Relaxed surfaces of HfW7 (C2/m)

Miller indices refer to the conventional cell with roughly a = 5.6 Å, b = 9.0 Å, c = 5.3 Å, beta = 100.0°. A slab's termination, or an adsorbate's site, needn't be the most stable one. Unless it was free, the lattice is the bulk crystal's, which may come from another functional.

A (201) slab (5 Hf and 35 W atoms), relaxed in r2SCAN:
40
Lattice="7.8366 0 0 2.6254 7.3837 0 0 0 24.0788" pbc="T T F"
Hf 3.94 2.78 7.307
W 1.38 0.974 7.59
W 6.613 1.814 7.638
W 9.079 3.724 7.617
W 6.511 4.595 7.597
W 3.925 5.623 7.638
W 9.095 6.419 7.567
W 6.55 7.307 7.617
Hf 0.004 0.003 9.785
W 5.187 0.955 9.757
W 2.615 1.846 9.771
W 7.837 2.809 9.789
W 5.216 3.681 9.76
W 2.638 4.568 9.757
W 7.868 5.553 9.761
W 5.272 6.443 9.789
W 3.918 0.047 12.038
W 1.311 0.925 12.039
W 6.54 1.803 12.041
W 3.949 2.787 12.026
W 1.356 3.676 12.038
Hf 6.542 4.617 12.039
W 3.89 5.558 12.041
W 9.134 6.446 12.053
W 0.006 0.004 14.308
W 5.27 0.895 14.321
Hf 2.617 1.847 14.293
W 7.811 2.791 14.289
W 5.215 3.681 14.317
W 2.609 4.666 14.321
W 7.867 5.552 14.318
W 5.246 6.425 14.289
W 3.845 0.036 16.441
W 1.322 3.611 16.441
W 1.241 0.876 16.488
W 6.533 1.927 16.462
W 3.988 2.815 16.512
W 6.572 4.638 16.482
W 4.004 5.51 16.462
Hf 9.143 6.453 16.771

A (010) slab (3 Hf and 21 W atoms), relaxed in r2SCAN with the first 8 atoms held:
24
Lattice="5.3048 0 0 0.9734 5.4595 0 0 0 26.3357" pbc="T T F"
W 4.331 2.033 12.019
W 1.947 3.426 12.019
W 1.46 0.697 12.097
W 4.818 4.763 12.097
W 0 0 14.317
W 2.928 1.362 14.317
Hf 0.487 2.73 14.317
W 3.35 4.097 14.317
W 1.485 0.693 7.569
W 4.337 2.044 7.632
W 1.942 3.415 7.632
W 4.793 4.766 7.569
Hf 0 0 9.788
W 2.864 1.368 9.788
W 0.487 2.73 9.785
W 3.414 4.091 9.788
W 1.448 0.69 16.562
W 4.34 2.007 16.617
W 1.938 3.453 16.617
W 4.83 4.77 16.562
W 2.822 1.371 18.713
W 0.487 2.73 18.709
W 3.456 4.089 18.713
Hf 0 0 19.027

A (011) slab (5 Hf and 35 W atoms), relaxed in r2SCAN:
40
Lattice="5.5456 0 0 -0.9311 10.4378 0 0 0 24.0989" pbc="T T F"
Hf 2.783 3.925 7.331
W 3.703 1.209 7.648
W 0.954 1.357 7.588
W 0.016 3.941 7.63
W 4.617 6.517 7.621
W 1.845 6.628 7.605
W 0.89 9.12 7.65
W 3.675 9.087 7.593
W 0.937 5.192 9.733
Hf 0.006 0.009 9.803
W 1.845 2.594 9.787
W 4.592 2.66 9.76
W 3.683 5.227 9.791
W -0.001 7.794 9.81
W 2.782 7.851 9.766
W 1.846 10.435 9.813
W 3.695 1.295 12.029
W 0.011 3.944 12.004
W 2.777 3.881 12.035
Hf 1.842 6.525 12.049
W 4.614 6.525 12.049
W 0.92 1.318 12.07
W 3.672 9.106 12.095
W 0.906 9.17 12.063
W 2.769 0.019 14.312
W 1.837 2.616 14.286
Hf 4.609 2.604 14.296
W 0.901 5.2 14.333
W 3.684 5.257 14.289
W 0 7.824 14.308
W -0.909 10.391 14.339
W 2.746 7.859 14.366
W 2.794 3.93 16.449
W 3.66 1.256 16.511
W 0.911 1.404 16.451
W 0.008 3.964 16.506
W 1.839 6.423 16.494
W 4.612 6.534 16.478
W 3.667 9.11 16.469
Hf 0.901 9.126 16.768

A (001) slab (3 Hf and 21 W atoms), relaxed in r2SCAN with the first 8 atoms held:
24
Lattice="5.3016 0 0 -2.4012 4.7267 0 0 0 29.3521" pbc="T T F"
W 0.963 1.57 12.722
Hf 2.413 3.933 12.722
W 3.88 1.928 14.038
W -0.038 4.332 14.038
W 1.446 2.357 15.302
W 2.893 4.715 15.366
W 2.861 0.418 16.63
W -0.924 2.74 16.63
Hf 0.054 0.088 7.439
W 1.491 2.431 7.722
W 2.823 0.405 8.814
W -0.917 2.7 8.814
W 0.47 0.765 10.136
W 1.934 3.152 10.065
W 3.348 1.2 11.402
W -0.446 3.528 11.402
W 0.481 0.784 17.953
Hf 1.933 3.15 17.959
W 3.404 1.16 19.281
W -0.507 3.56 19.281
W 0.959 1.563 20.582
W 2.404 3.917 20.623
W 3.813 1.869 21.676
W -0.061 4.246 21.676

A (110) slab (3 Hf and 21 W atoms), relaxed in r2SCAN with the first 8 atoms held:
24
Lattice="5.3016 0 0 -0.487 5.2824 0 0 0 28.4269" pbc="T T F"
Hf 2.413 4.572 12.173
W 0.449 0.53 12.765
W 3.38 1.786 13.343
W 0.947 2.971 13.958
W 3.864 4.217 14.51
W 1.965 0.181 15.061
W 4.834 1.366 15.676
W 2.464 2.622 16.254
Hf -0.386 5.25 7.513
W 2.868 1.246 8.274
W 0.513 2.456 8.737
W 3.376 3.677 9.264
W 0.969 4.915 9.821
W 4.379 0.885 10.37
W 1.92 2.081 11.019
W 4.857 3.331 11.593
Hf 0.018 3.852 16.855
W 2.881 5.103 17.44
W 1.01 1.067 18.001
W 3.86 2.267 18.664
W 1.463 3.516 19.263
W 4.324 4.787 19.705
W 2.35 0.724 20.205
W -0.005 1.839 20.721

A (021) slab (6 Hf and 42 W atoms), relaxed in r2SCAN:
48
Lattice="5.5456 0 0 -1.8623 13.8119 0 0 0 25.2932" pbc="T T F"
W 2.697 11.596 7.705
W -0.066 11.716 7.75
W 3.629 9.331 8.505
W 0.822 9.413 8.471
W 1.75 2.51 8.62
W 4.502 2.614 8.571
Hf 1.817 6.838 9.019
Hf 0.023 0.034 9.057
W 2.801 0.021 9.218
W 4.591 6.933 9.325
W 2.788 4.441 10.125
W 0 4.529 10.062
W -0.919 11.333 10.12
W 1.87 11.36 10.071
W 3.733 1.95 10.904
W 0.941 1.994 10.948
W 0 8.828 10.915
W 2.747 8.888 10.959
W 3.672 6.462 11.744
W -0.004 13.372 11.749
W 0.932 6.412 11.8
W 2.785 13.322 11.797
W 1.842 3.949 12.647
Hf 4.614 3.949 12.647
Hf 0.911 10.855 12.647
W 3.683 10.855 12.647
W 0.012 1.437 13.549
W 2.751 1.486 13.494
W 1.825 8.338 13.544
W -0.964 8.388 13.496
W 2.742 5.905 14.345
W -0.926 12.822 14.334
W -0.05 5.949 14.389
W 1.821 12.882 14.378
W 3.683 3.369 15.231
W 0.895 3.457 15.168
W -0.049 10.35 15.222
W 2.74 10.377 15.174
W 4.638 0.966 15.968
W 0.883 7.878 16.075
Hf 3.66 7.865 16.237
Hf 1.866 1.061 16.274
W 4.727 5.284 16.722
W 1.933 5.388 16.673
W 0.999 12.297 16.822
W 3.737 12.379 16.788
W 1.887 9.995 17.543
W -0.876 10.115 17.588
